Relaxed point defects in Ag5Ba2LaS6 (C2/m)

Each is one defect in a periodic cell, named by the atoms that it adds and removes. Nearby atoms may have rearranged, and its site needn't be the most stable one. Unless it was free, the lattice is the bulk crystal's, which may come from another functional.

Ag in place of one S atom (Ag26Ba10La5S29, charge +3), loosely relaxed in r2SCAN+rVV10:
70
Lattice="-0.8021 0 11.153 6.944 -10.619 -0.0141 6.944 10.619 -0.0141" pbc="T T T"
Ag 6.899 -6.257 -0.004
Ag 6.856 -2.423 0.014
Ag 0.163 0.002 0.028
Ag 6.854 2.425 0.015
Ag 6.9 6.258 -0.004
Ag 4.701 0.002 0.051
Ag 12.029 -2.102 0.378
Ag 12.028 2.105 0.379
Ag 4.725 -4.358 0.458
Ag 4.722 4.362 0.457
S 8.997 -6.311 1.133
S 8.996 -2.069 1.071
S 8.994 2.069 1.073
S 8.998 6.31 1.131
S 2.28 -0.001 1.164
Ag 7.263 0.001 1.263
S 5.591 -8.476 2.848
Ag 6.96 -6.292 2.847
Ag 7.122 -2.378 2.838
Ag 7.12 2.38 2.839
Ag 6.962 6.293 2.847
S 5.592 8.476 2.847
S 5.475 -4.186 2.884
Ag 0.053 0 2.852
S 5.474 4.189 2.884
Ba 10.186 -4.238 3.274
Ba 3.055 -2.208 3.278
Ba 10.268 -0.005 3.292
Ba 3.053 2.204 3.277
Ba 10.185 4.246 3.27
S 8.38 -6.332 5.002
S 8.385 -2.08 4.976
S 1.452 0 5
S 8.385 2.083 4.976
S 8.38 6.331 5.003
La 6.518 -8.479 5.597
La 6.486 -4.248 5.622
La 6.486 4.252 5.619
La 6.517 8.478 5.597
La 6.606 -0.003 5.792
S 4.633 -2.056 6.099
S 4.636 2.057 6.098
S 4.611 -6.375 6.172
S 11.581 0.002 6.159
S 4.612 6.374 6.172
Ba 2.847 -4.279 7.896
Ba 9.854 -2.125 7.905
Ba 2.833 0 7.867
Ba 9.854 2.125 7.91
Ba 2.849 4.286 7.896
S 7.475 -8.472 8.324
Ag 6.022 -6.356 8.326
S 7.438 -4.208 8.314
Ag 5.945 -2.124 8.336
Ag 13.061 0 8.268
Ag 5.946 2.126 8.337
S 7.439 4.211 8.313
Ag 6.021 6.357 8.325
S 7.474 8.474 8.324
S 7.434 0.002 8.403
S 11.11 0.002 10.029
S 3.959 -6.418 10.074
S 3.957 -2.209 10.086
S 3.956 2.213 10.085
S 3.96 6.422 10.073
Ag 8.659 0 10.647
Ag 8.231 -4.259 10.703
Ag 8.23 4.258 10.702
Ag 1.163 -2.205 10.787
Ag 1.164 2.205 10.787

Ag in place of one S atom (Ag26Ba10La5S29, charge -1), loosely relaxed in r2SCAN+rVV10:
70
Lattice="-0.8021 0 11.153 6.944 -10.619 -0.0141 6.944 10.619 -0.0141" pbc="T T T"
Ag 6.913 -6.361 0.009
Ag 13.69 0.004 0.011
Ag 6.907 6.335 0.013
Ag 4.967 -4.208 0.38
Ag 11.879 -2.117 0.377
Ag 4.743 0.006 0.442
Ag 11.856 2.113 0.38
Ag 4.954 4.205 0.383
S 9.087 -6.444 1.057
S 9.11 -2.142 1.072
Ag 2.202 0.002 1.067
S 9.108 2.14 1.076
S 9.087 6.442 1.053
Ag 0.053 -0.009 2.734
Ag 7.067 -6.431 2.825
S 5.64 -4.283 2.832
Ag 7.107 -2.169 2.816
Ag 7.105 2.168 2.818
S 5.64 4.282 2.832
Ag 7.069 6.43 2.825
S 5.503 -8.461 2.896
S 5.779 -0.001 2.867
S 5.495 8.452 2.905
Ba 10.172 -4.291 3.196
Ba 3.36 -2.11 3.212
Ba 10.158 0.002 3.211
Ba 3.364 2.116 3.222
Ba 10.175 4.279 3.198
S 1.507 0 4.869
S 8.461 -6.398 4.983
S 8.469 -2.151 4.998
S 8.474 2.15 4.994
S 8.46 6.396 4.984
La 6.547 -8.513 5.526
La 6.547 8.518 5.529
La 6.575 -4.267 5.567
La 6.577 0.008 5.564
La 6.575 4.25 5.565
S 4.674 -6.357 6.135
S 4.675 -2.129 6.125
S 11.604 0.002 6.107
S 4.672 2.128 6.128
S 4.678 6.355 6.136
Ba 2.944 -4.237 7.917
Ba 9.846 -2.141 7.877
Ba 2.962 0.004 7.937
Ba 9.844 2.147 7.867
Ba 2.943 4.229 7.908
S 7.54 -8.532 8.226
S 7.542 8.531 8.226
Ag 6.057 -6.407 8.32
S 7.532 -4.291 8.268
Ag 6.073 -2.17 8.305
S 7.476 -0.001 8.264
Ag 12.967 -0.001 8.329
Ag 6.079 2.169 8.301
S 7.534 4.292 8.267
Ag 6.057 6.403 8.323
S 10.811 0.004 9.886
S 3.992 -6.366 10.05
S 4.081 -2.14 10.012
S 4.088 2.145 10.005
S 3.986 6.365 10.049
Ag 8.145 -4.269 10.746
Ag 0.994 -2.157 10.687
Ag 8.215 0 10.705
Ag 1.061 2.161 10.675
Ag 8.15 4.265 10.744
Ag 6.179 -2.057 11.135
Ag 6.181 2.063 11.135

Ag in place of one S atom (Ag26Ba10La5S29, charge -3), loosely relaxed in r2SCAN+rVV10:
70
Lattice="-0.8021 0 11.153 6.944 -10.619 -0.0141 6.944 10.619 -0.0141" pbc="T T T"
Ag 0.007 0.001 0.007
Ag 4.357 0.006 0.157
Ag 5.297 4.103 0.348
Ag 5.301 -4.101 0.35
Ag 11.757 -2.126 0.418
Ag 6.654 -1.466 0.364
Ag 6.655 1.47 0.359
Ag 11.754 2.127 0.419
S 9.11 -6.421 1.03
S 9.14 -2.213 0.989
S 9.133 2.214 0.997
S 9.112 6.419 1.029
S 2.06 0 1.213
Ag 5.795 0.003 2.548
Ag 7.123 -6.54 2.784
S 5.605 -4.483 2.846
S 5.601 4.484 2.844
Ag 7.124 6.541 2.784
S 5.515 -8.554 2.89
Ag 0.037 0.001 2.876
S 5.518 8.553 2.89
Ag 6.99 -2.314 2.964
Ag 6.993 2.323 2.96
Ba 10.012 -0.002 3.117
Ba 10.152 -4.23 3.161
Ba 3.365 -2.164 3.214
Ba 3.363 2.165 3.214
Ba 10.155 4.232 3.162
S 8.458 -6.391 4.965
S 8.51 -2.187 5.042
S 1.529 0.001 4.974
S 8.51 2.185 5.039
S 8.462 6.391 4.964
La 6.542 -8.505 5.549
La 6.584 0.001 5.503
La 6.544 8.502 5.547
La 6.549 -4.26 5.558
La 6.549 4.263 5.554
S 4.662 -6.392 6.134
S 11.571 -0.001 6.112
S 4.661 6.392 6.133
S 4.702 -2.139 6.163
S 4.701 2.139 6.164
Ba 2.959 -0.001 7.839
Ba 2.896 -4.309 7.854
Ba 9.86 -2.137 7.947
Ba 9.861 2.138 7.944
Ba 2.896 4.313 7.852
S 7.494 -8.507 8.242
S 7.593 0.001 8.227
S 7.493 8.51 8.242
Ag 6.031 -6.384 8.322
S 7.489 -4.242 8.271
Ag 12.977 0.002 8.284
S 7.491 4.242 8.268
Ag 6.032 6.384 8.321
Ag 6.108 -2.057 8.479
Ag 6.107 2.057 8.48
S 3.946 -2.291 9.824
S 3.944 2.294 9.819
S 10.986 0.002 10.03
S 4.032 -6.35 10.072
S 4.035 6.35 10.07
Ag 1.384 -2.053 10.681
Ag 8.119 0.001 10.723
Ag 1.384 2.056 10.681
Ag 7.895 -4.249 10.76
Ag 7.889 4.244 10.758
Ag 6.16 -6.558 11.133
Ag 6.163 6.56 11.133

Ag in place of one S atom (Ag26Ba10La5S29, charge +2, atomic moments summing to 0.6 μB), loosely relaxed in r2SCAN+rVV10:
70
Lattice="-0.8021 0 11.153 6.944 -10.619 -0.0141 6.944 10.619 -0.0141" pbc="T T T"
Ag 6.931 -6.336 -0.002
Ag 6.913 -2.198 0.005
Ag 0.022 0 0.034
Ag 6.912 2.199 0.005
Ag 6.932 6.337 -0.001
Ag 4.454 0.003 0.074
Ag 4.859 -4.292 0.426
Ag 11.923 -2.137 0.398
Ag 11.921 2.139 0.397
Ag 4.859 4.294 0.426
S 9.059 -6.366 1.093
S 9.072 -2.122 1.06
S 9.071 2.122 1.061
S 9.059 6.365 1.094
S 2.14 -0.001 1.192
Ag 6.639 0 1.74
Ag 7.026 -6.339 2.829
Ag 7.179 -2.424 2.843
Ag 7.178 2.425 2.843
Ag 7.027 6.34 2.829
S 5.589 -8.477 2.858
S 5.53 -4.239 2.872
Ag 0.024 0.001 2.878
S 5.529 4.24 2.873
S 5.59 8.478 2.858
Ba 3.15 -2.176 3.248
Ba 10.223 -0.002 3.231
Ba 3.148 2.175 3.248
Ba 10.205 4.262 3.249
Ba 10.204 -4.26 3.251
S 8.422 -6.363 4.993
S 8.436 -2.109 4.989
S 1.481 0 4.988
S 8.436 2.113 4.989
S 8.424 6.364 4.993
La 6.533 -8.494 5.59
La 6.533 -4.262 5.607
La 6.53 4.267 5.607
La 6.531 8.493 5.592
La 6.627 0.001 5.679
S 4.673 -2.071 6.081
S 4.673 2.073 6.081
S 4.637 -6.372 6.167
S 11.582 0.001 6.158
S 4.636 6.374 6.168
Ba 2.874 0.001 7.827
Ba 2.872 -4.262 7.905
Ba 9.856 -2.123 7.942
Ba 9.856 2.124 7.943
Ba 2.872 4.266 7.903
S 7.489 -8.499 8.306
Ag 6.04 -6.372 8.328
S 7.469 -4.227 8.306
Ag 5.993 -2.127 8.308
S 7.468 0.001 8.307
Ag 12.977 0.001 8.331
Ag 5.993 2.128 8.308
S 7.47 4.229 8.305
Ag 6.038 6.372 8.329
S 7.489 8.501 8.307
S 4.008 -2.178 10.041
S 4.007 2.182 10.039
S 3.992 -6.377 10.069
S 10.944 0.001 10.097
S 3.992 6.38 10.069
Ag 8.177 -4.263 10.726
Ag 8.145 0 10.743
Ag 8.177 4.262 10.726
Ag 1.163 -2.133 10.762
Ag 1.164 2.131 10.762

Ag in place of one S atom (Ag26Ba10La5S29, charge -2, atomic moments summing to 0.5 μB), loosely relaxed in r2SCAN+rVV10:
70
Lattice="-0.8021 0 11.153 6.944 -10.619 -0.0141 6.944 10.619 -0.0141" pbc="T T T"
Ag 13.881 -0.001 -0.019
Ag 4.364 0.003 0.188
Ag 5.273 -4.105 0.346
Ag 6.691 -1.429 0.282
Ag 6.691 1.434 0.278
Ag 5.272 4.107 0.345
Ag 11.749 -2.132 0.42
Ag 11.75 2.133 0.421
S 9.097 -6.418 1.049
S 9.079 -2.213 1.035
S 9.077 2.214 1.038
S 9.098 6.416 1.048
S 2.057 0 1.199
Ag 5.82 0.004 2.541
Ag 7.097 -6.475 2.791
S 5.605 -4.383 2.839
S 5.6 4.384 2.84
Ag 7.096 6.475 2.79
S 5.532 -8.525 2.88
Ag 7.101 -2.33 2.895
Ag 0.019 0.001 2.881
Ag 7.103 2.339 2.891
S 5.532 8.525 2.88
Ba 10.181 -4.257 3.167
Ba 3.35 -2.125 3.217
Ba 10.052 0.003 3.151
Ba 3.348 2.127 3.218
Ba 10.184 4.255 3.173
S 8.453 -6.389 4.965
S 8.501 -2.171 5.035
S 1.514 0.003 4.98
S 8.502 2.169 5.029
S 8.45 6.39 4.964
La 6.578 0.005 5.547
La 6.536 -8.503 5.554
La 6.553 -4.252 5.567
La 6.556 4.245 5.563
La 6.54 8.508 5.554
S 4.666 -6.381 6.125
S 11.573 0 6.121
S 4.665 6.38 6.124
S 4.689 -2.136 6.152
S 4.685 2.138 6.154
Ba 2.887 -4.321 7.865
Ba 9.859 -2.137 7.943
Ba 2.942 0.002 7.854
Ba 9.859 2.142 7.937
Ba 2.885 4.317 7.867
S 7.486 -8.501 8.247
S 7.487 8.502 8.247
Ag 6.021 -6.377 8.322
S 7.486 -4.236 8.274
S 7.573 0.001 8.258
Ag 12.984 0 8.29
S 7.485 4.238 8.272
Ag 6.022 6.376 8.321
Ag 6.076 -2.07 8.438
Ag 6.075 2.071 8.439
S 3.949 -2.286 9.84
S 3.948 2.289 9.84
S 10.96 0.002 10.043
S 4.021 -6.36 10.078
S 4.023 6.36 10.076
Ag 1.373 -2.064 10.688
Ag 8.227 0 10.726
Ag 1.37 2.064 10.687
Ag 7.933 -4.252 10.758
Ag 7.922 4.248 10.757
Ag 6.156 -6.528 11.136
Ag 6.157 6.531 11.135

Ag in place of one Ba atom (Ag26Ba9La5S30, charge -1), relaxed in r2SCAN+rVV10:
70
Lattice="-0.8021 0 11.153 6.944 -10.619 -0.0141 6.944 10.619 -0.0141" pbc="T T T"
Ag 6.954 -2.131 0.025
Ag 6.954 2.123 0.024
Ag 6.953 6.433 -0.014
Ag 4.999 -4.236 0.409
Ag 11.877 -2.106 0.409
Ag 4.931 -0.001 0.376
Ag 11.874 2.103 0.409
Ag 4.997 4.231 0.41
S 9.087 -6.401 1.072
S 9.09 -2.133 1.099
S 2.117 -0.005 1.126
S 9.089 2.122 1.099
S 9.087 6.392 1.072
Ag 7.054 -6.386 2.817
Ag 0.011 -0.004 2.75
Ag 7.055 6.379 2.816
S 5.549 -8.482 2.885
S 5.59 -4.257 2.882
Ag 7.041 -2.12 2.853
S 5.575 -0.004 2.875
Ag 7.038 2.115 2.852
S 5.59 4.251 2.883
S 5.548 8.474 2.887
Ba 10.174 -4.273 3.218
Ba 3.236 -2.132 3.202
Ba 10.17 -0.001 3.231
Ba 3.237 2.122 3.21
Ba 10.168 4.26 3.223
S 1.435 -0.005 4.923
S 8.435 -6.386 5.002
S 8.449 -2.134 5.007
S 8.447 2.122 5.005
S 8.433 6.38 5.003
La 6.531 -8.49 5.617
La 6.552 -4.262 5.597
La 6.557 -0.002 5.596
La 6.558 4.251 5.595
La 6.536 8.486 5.615
S 4.657 -2.135 6.134
S 11.571 -0.005 6.131
S 4.658 2.131 6.139
S 4.627 -6.341 6.152
S 4.628 6.338 6.154
Ag 3.334 -0.004 6.589
Ba 9.859 -2.149 7.932
Ba 9.861 2.15 7.925
Ba 2.881 -4.139 7.964
Ba 2.88 4.129 7.963
S 7.45 -8.494 8.291
Ag 6.024 -6.37 8.319
S 7.499 -4.242 8.294
Ag 5.996 -2.071 8.349
S 7.537 -0.003 8.286
Ag 12.999 -0.005 8.268
S 7.495 4.236 8.296
Ag 6.022 6.361 8.32
S 7.447 8.485 8.292
Ag 5.996 2.065 8.35
S 3.991 -6.366 10.089
S 4.023 -2.125 10.094
S 10.94 -0.002 10.053
S 4.023 2.121 10.093
S 3.99 6.361 10.088
Ag 8.137 -4.273 10.745
Ag 1.285 -2.062 10.69
Ag 8.139 -0.005 10.746
Ag 1.288 2.051 10.688
Ag 8.136 4.262 10.748
Ag 6.152 -6.442 11.137
Ag -0.772 -0.002 11.097

Ag in place of one La atom (Ag26Ba10La4S30, charge -2), loosely relaxed in r2SCAN+rVV10:
70
Lattice="-0.8021 0 11.153 6.944 -10.619 -0.0141 6.944 10.619 -0.0141" pbc="T T T"
Ag 6.937 -10.58 -0.014
Ag 6.937 -6.411 -0.012
Ag 11.817 2.125 0.326
Ag 4.981 -4.226 0.374
Ag 11.92 -2.139 0.366
Ag 4.875 0.047 0.418
Ag 4.88 4.208 0.414
S 9.08 -6.37 1.082
S 9.068 -2.106 1.06
S 2.135 -0.005 1.094
S 9.056 2.12 1.088
S 9.069 6.349 1.059
S 5.597 -8.495 2.762
S 5.587 -4.25 2.828
Ag 7.022 -2.108 2.814
Ag 7.01 2.124 2.819
Ag 7.022 6.354 2.811
S 5.588 8.496 2.83
Ag 7.035 -6.406 2.882
Ag 0.09 0.034 2.894
S 5.543 0.015 2.865
S 5.543 4.23 2.862
Ba 10.168 -4.242 3.222
Ba 3.223 -2.133 3.232
Ba 10.22 0.014 3.222
Ba 10.218 4.23 3.219
Ba 3.059 2.125 3.364
S 8.503 -6.249 4.968
S 8.419 -2.119 4.97
S 1.56 -0.121 4.981
S 8.427 2.126 4.968
S 8.422 6.361 4.967
Ag 5.592 -8.494 5.394
La 6.557 -4.344 5.557
La 6.537 -0.014 5.558
La 6.534 4.264 5.557
La 6.557 8.587 5.557
S 4.665 -2.134 6.139
S 11.491 -0.086 6.143
S 4.665 2.125 6.147
S 4.665 6.376 6.143
S 4.548 -6.284 6.159
Ba 9.921 2.124 7.841
Ba 2.902 -4.227 7.904
Ba 9.848 -2.146 7.888
Ba 2.833 0.034 7.859
Ba 2.829 4.215 7.861
Ag 13.009 0.069 8.232
S 7.508 -8.498 8.316
Ag 6.065 -6.447 8.25
S 7.47 -4.244 8.296
Ag 6.031 -2.109 8.304
S 7.524 0.004 8.256
Ag 6.06 2.125 8.304
S 7.526 4.241 8.258
Ag 6.034 6.35 8.305
S 7.472 8.49 8.295
S 3.996 -6.344 10.042
S 10.939 -0.024 10.028
S 4.036 2.126 10.019
S 3.988 -2.089 10.053
S 3.989 6.343 10.053
Ag 8.096 -4.255 10.744
Ag 8.177 0.019 10.701
Ag 1.212 2.123 10.737
Ag 8.182 4.221 10.703
Ag 1.156 -2.119 10.755
Ag 6.127 -2.058 11.134
Ag 6.14 2.12 11.137
Ag 6.127 6.312 11.135

Ba in place of one S atom (Ag25Ba11La5S29, charge +2), loosely relaxed in r2SCAN+rVV10:
70
Lattice="-0.8021 0 11.153 6.944 -10.619 -0.0141 6.944 10.619 -0.0141" pbc="T T T"
Ag 6.788 -5.89 0.069
Ag 6.79 5.888 0.066
Ag 12.272 -2.121 0.303
Ag 12.262 2.124 0.302
Ag 4.592 -4.135 0.448
Ba 3.785 0.001 0.363
Ag 4.589 4.141 0.446
S 9.002 -2.097 1.018
S 9 2.094 1.018
S 8.947 -6.362 1.118
S 8.949 6.359 1.116
Ag 7.265 0.002 1.309
Ag 0.33 -0.005 2.609
S 5.573 -8.522 2.826
S 5.461 -4.29 2.847
Ag 6.974 -2.312 2.82
Ag 6.975 2.316 2.821
S 5.459 4.289 2.847
S 5.572 8.518 2.828
Ag 6.942 -6.375 2.869
S 5.333 -0.001 2.923
Ag 6.945 6.373 2.866
Ba 10.139 -4.186 3.21
Ba 10.24 -0.004 3.206
Ba 10.138 4.19 3.21
Ba 3.098 -2.271 3.408
Ba 3.098 2.265 3.403
S 8.381 -2.117 4.936
S 1.421 0 4.89
S 8.38 2.114 4.937
S 8.358 -6.338 5.003
S 8.359 6.335 5.002
La 6.448 -8.499 5.532
La 6.451 8.494 5.534
La 6.483 -4.254 5.585
La 6.538 -0.004 5.571
La 6.485 4.259 5.583
S 4.618 -2.134 6.109
S 11.54 -0.002 6.116
S 4.62 2.134 6.108
S 4.608 -6.391 6.153
S 4.606 6.389 6.154
Ba 2.882 -0.003 7.655
Ba 2.854 -4.3 7.857
Ba 9.818 -2.112 7.901
Ba 9.819 2.11 7.902
Ba 2.855 4.303 7.859
S 7.494 -8.531 8.218
Ag 6.036 -2.112 8.248
Ag 6.034 2.109 8.25
S 7.494 8.528 8.222
S 7.436 -4.256 8.283
S 7.455 0 8.265
Ag 12.951 -0.003 8.284
S 7.436 4.253 8.283
Ag 6 -6.403 8.361
Ag 6 6.399 8.361
S 4.007 -2.232 9.892
S 4.004 2.233 9.892
S 11.03 0.001 10.047
S 3.935 -6.376 10.078
S 3.936 6.379 10.08
Ag 7.587 -8.147 10.641
Ag 8.496 -0.003 10.567
Ag 8.285 -4.253 10.674
Ag 8.285 4.25 10.673
Ag 7.579 8.157 10.652
Ag 6.089 -2.424 11.065
Ag -0.458 0.006 11.135
Ag 6.085 2.43 11.067

Ba in place of one S atom (Ag25Ba11La5S29, charge +4), loosely relaxed in r2SCAN+rVV10:
70
Lattice="-0.8021 0 11.153 6.944 -10.619 -0.0141 6.944 10.619 -0.0141" pbc="T T T"
Ag 0.234 0.001 0.038
Ag 6.901 -6.177 0.065
Ag 6.9 6.176 0.067
Ba 6.776 -0.001 0.156
Ag 12.095 -2.097 0.39
Ag 12.089 2.101 0.391
Ag 4.543 -4.381 0.486
Ag 4.542 4.38 0.484
S 8.991 -2.14 0.981
S 8.995 2.135 0.974
S 8.958 -6.387 1.242
S 8.958 6.388 1.243
S 2.071 0.004 1.521
Ag 7.249 -2.587 2.69
Ag 7.253 2.596 2.68
S 5.544 -8.454 2.876
Ag 6.91 -6.297 2.929
S 5.448 -4.193 2.9
Ag -0.128 0 2.921
S 5.447 4.196 2.899
Ag 6.909 6.298 2.931
S 5.542 8.454 2.876
Ba 10.192 -4.22 3.315
Ba 10.201 0.003 3.324
Ba 10.197 4.216 3.318
Ba 3.033 -2.222 3.412
Ba 3.035 2.227 3.417
S 8.372 -2.082 4.96
S 1.387 -0.001 5.036
S 8.373 2.083 4.954
S 8.366 -6.325 5.052
S 8.367 6.329 5.052
La 6.459 -8.478 5.612
La 6.505 -4.221 5.645
La 6.503 4.216 5.645
La 6.458 8.482 5.611
La 6.673 0.003 5.886
S 4.685 -2.043 6.14
S 4.683 2.04 6.142
S 4.625 -6.339 6.189
S 11.554 0.001 6.173
S 4.626 6.344 6.188
Ba 2.866 0.003 7.709
Ba 2.91 -4.245 7.902
Ba 9.895 -2.138 7.929
Ba 9.894 2.142 7.926
Ba 2.91 4.242 7.9
Ag 13.152 0 8.207
S 7.521 -8.477 8.299
Ag 6.087 -6.366 8.32
Ag 6.086 6.366 8.321
S 7.522 8.478 8.297
S 7.479 -4.218 8.369
Ag 5.98 -2.118 8.369
Ag 5.979 2.116 8.369
S 7.477 4.219 8.371
S 7.485 0 8.539
S 4.059 -6.41 10.04
S 11.261 0.006 9.953
S 4.058 6.415 10.043
S 4.021 -2.152 10.109
S 4.021 2.149 10.112
Ag 8.546 -4.481 10.724
Ag 1.097 -2.348 10.726
Ag 1.101 2.344 10.727
Ag 8.549 4.481 10.726
Ag 2.846 -0.007 10.92
Ag 6.151 -3.253 10.987
Ag 6.152 3.255 10.983
Ag 9.116 -0.014 11.06

Ba in place of one S atom (Ag25Ba11La5S29, charge +3, atomic moments summing to 0.3 μB), loosely relaxed in r2SCAN+rVV10:
70
Lattice="-0.8021 0 11.153 6.944 -10.619 -0.0141 6.944 10.619 -0.0141" pbc="T T T"
Ag 0.168 -0.001 0.03
Ag 6.906 -6.189 0.056
Ag 6.905 6.184 0.058
Ba 6.785 -0.001 0.151
Ag 12.038 -2.106 0.389
Ag 12.033 2.106 0.39
Ag 4.544 -4.403 0.495
Ag 4.543 4.399 0.493
S 8.96 -2.151 1.026
S 8.962 2.15 1.021
S 8.972 -6.418 1.227
S 8.972 6.42 1.23
S 2.027 0.012 1.474
Ag 7.099 -2.219 2.835
Ag 7.107 2.235 2.829
S 5.511 -8.461 2.874
Ag 6.922 -6.339 2.921
S 5.536 -4.193 2.867
Ag -0.141 0.001 2.917
S 5.534 4.198 2.868
Ag 6.922 6.341 2.923
S 5.51 8.462 2.874
Ba 10.152 -4.222 3.294
Ba 10.154 0.002 3.343
Ba 10.156 4.221 3.297
Ba 3.145 -2.178 3.373
Ba 3.145 2.188 3.379
S 8.399 -6.358 5.029
S 8.418 -2.114 5.036
S 1.421 0 5.003
S 8.418 2.115 5.033
S 8.399 6.362 5.028
La 6.486 -8.492 5.591
La 6.525 -4.241 5.625
La 6.526 4.239 5.626
La 6.486 8.496 5.59
La 6.644 0.001 5.783
S 4.642 -6.352 6.174
S 4.69 -2.08 6.152
S 11.571 0 6.169
S 4.69 2.081 6.155
S 4.644 6.354 6.175
Ba 2.889 0.003 7.698
Ba 2.925 -4.243 7.891
Ba 9.872 -2.133 7.92
Ba 9.872 2.135 7.919
Ba 2.924 4.24 7.894
Ag 13.156 0.002 8.21
S 7.541 -8.483 8.282
Ag 6.092 -6.38 8.314
Ag 6.093 6.382 8.316
S 7.542 8.486 8.28
S 7.487 -4.236 8.361
Ag 6.01 -2.112 8.379
Ag 6.008 2.111 8.381
S 7.485 4.238 8.362
S 7.487 0 8.486
S 11.22 0.002 9.927
S 4.055 -6.416 10.03
S 4.055 6.417 10.032
S 4.026 -2.168 10.106
S 4.023 2.16 10.112
Ag 8.524 -4.468 10.726
Ag 1.079 -2.311 10.721
Ag 1.088 2.298 10.725
Ag 8.525 4.469 10.725
Ag 2.87 -0.019 10.924
Ag 6.137 -3.232 11.067
Ag 9.095 -0.006 11.095
Ag 6.137 3.231 11.063

Ba in place of one Ag atom (Ag24Ba11La5S30, charge +1), loosely relaxed in r2SCAN+rVV10:
70
Lattice="-0.8021 0 11.153 6.944 -10.619 -0.0141 6.944 10.619 -0.0141" pbc="T T T"
Ba 6.324 0 0.113
Ag 11.957 -2.072 0.376
Ag 11.957 2.073 0.376
Ag 4.556 -4.519 0.476
Ag 4.555 4.519 0.476
S 8.868 -2.13 1
S 8.868 2.129 1
S 2.223 -0.001 1.065
S 8.968 -6.402 1.155
S 8.968 6.402 1.154
S 5.512 -8.528 2.836
Ag 6.913 -6.384 2.839
Ag 6.985 -2.145 2.812
Ag 0.112 0.001 2.781
Ag 6.984 2.148 2.812
Ag 6.915 6.385 2.838
S 5.514 8.528 2.834
S 5.504 -4.251 2.85
S 5.503 4.253 2.852
S 5.549 0.001 3.03
Ba 10.097 -4.201 3.238
Ba 10.094 -0.004 3.222
Ba 10.097 4.208 3.235
Ba 3.197 -2.11 3.261
Ba 3.195 2.108 3.255
S 8.379 -6.362 4.964
S 8.384 -2.114 5.002
S 1.459 0.002 4.998
S 8.377 2.113 5.005
S 8.383 6.362 4.96
La 6.512 -8.503 5.545
La 6.515 8.499 5.542
La 6.494 -4.242 5.567
La 6.498 4.255 5.566
La 6.518 -0.009 5.684
S 4.619 -6.387 6.127
S 11.556 0 6.103
S 4.616 6.386 6.129
S 4.623 -2.12 6.179
S 4.628 2.123 6.176
Ba 2.883 -4.265 7.841
Ba 2.882 4.275 7.847
Ba 9.813 -2.095 7.862
Ba 2.853 -0.005 7.938
Ba 9.815 2.093 7.866
Ag 6.08 -6.367 8.248
Ag 13.073 0 8.194
Ag 6.078 6.367 8.248
S 7.499 -8.481 8.266
S 7.494 -4.242 8.29
S 7.495 4.243 8.29
S 7.497 8.481 8.266
Ag 5.986 -2.155 8.371
Ag 5.988 2.155 8.37
S 7.406 0 8.508
S 11.104 0.001 9.936
S 4.05 -6.489 9.969
S 4.049 6.491 9.97
S 3.985 -2.329 10.068
S 3.986 2.331 10.066
Ag 8.496 -4.424 10.678
Ag 1.28 -2.123 10.729
Ag 1.283 2.121 10.731
Ag 8.498 4.424 10.678
Ag 8.766 -0.001 10.859
Ag 6.127 -6.286 11.114
Ag 6.093 -3.231 11.094
Ag -0.69 0.001 11.117
Ag 6.092 3.232 11.096
Ag 6.127 6.286 11.113

Ba in place of one La atom (Ag25Ba11La4S30, charge -1), relaxed in r2SCAN+rVV10:
70
Lattice="-0.8021 0 11.153 6.944 -10.619 -0.0141 6.944 10.619 -0.0141" pbc="T T T"
Ag 11.842 2.119 0.281
Ag 4.964 -4.248 0.388
Ag 11.909 -2.136 0.375
Ag 4.928 0.012 0.405
Ag 4.922 4.225 0.402
S 9.099 -6.352 1.076
S 9.088 -2.113 1.056
S 2.153 -0.034 1.09
S 9.065 2.117 1.078
S 9.088 6.347 1.056
S 5.596 -8.502 2.68
Ag 7.062 -6.383 2.818
S 5.606 -4.254 2.836
Ag 7.055 -2.121 2.808
Ag 0.114 -0.005 2.834
Ag 7.048 2.12 2.816
Ag 7.052 6.354 2.805
S 5.605 8.487 2.835
S 5.583 0.002 2.853
S 5.58 4.232 2.85
Ba 10.199 -4.229 3.184
Ba 3.256 -2.157 3.197
Ba 10.215 0.003 3.197
Ba 3.2 2.115 3.246
Ba 10.212 4.234 3.197
S 8.53 -6.238 4.949
S 8.436 -2.115 4.974
S 1.59 -0.148 4.96
S 8.458 2.118 4.971
S 8.434 6.353 4.969
Ba 6.548 -8.504 5.555
La 6.55 -4.262 5.558
La 6.551 0 5.558
La 6.552 4.239 5.557
La 6.547 8.499 5.562
S 4.664 -2.115 6.142
S 4.64 2.118 6.145
S 4.661 6.35 6.145
S 4.568 -6.239 6.165
S 11.505 -0.147 6.153
Ba 2.893 -4.224 7.93
Ba 9.837 -2.158 7.919
Ba 2.88 -0.001 7.916
Ba 9.894 2.115 7.865
Ba 2.882 4.239 7.919
Ag 6.035 -6.379 8.296
S 7.493 -4.252 8.278
Ag 6.044 -2.122 8.308
S 7.513 0.002 8.262
Ag 12.986 -0.006 8.279
Ag 6.05 2.12 8.302
S 7.516 4.234 8.265
Ag 6.045 6.354 8.309
S 7.495 8.486 8.28
S 7.5 -8.5 8.436
S 4 -6.351 10.039
S 10.944 -0.031 10.024
S 4.031 2.118 10.037
S 4.008 -2.112 10.058
S 4.009 6.35 10.057
Ag 8.13 -4.248 10.726
Ag 1.186 -2.138 10.739
Ag 8.167 0.013 10.711
Ag 8.173 4.221 10.712
Ag 1.254 2.118 10.835
Ag 6.148 -6.391 11.135
Ag 6.147 -2.099 11.135
Ag -0.796 0.004 11.146
Ag 6.146 2.12 11.135
Ag 6.148 6.334 11.132
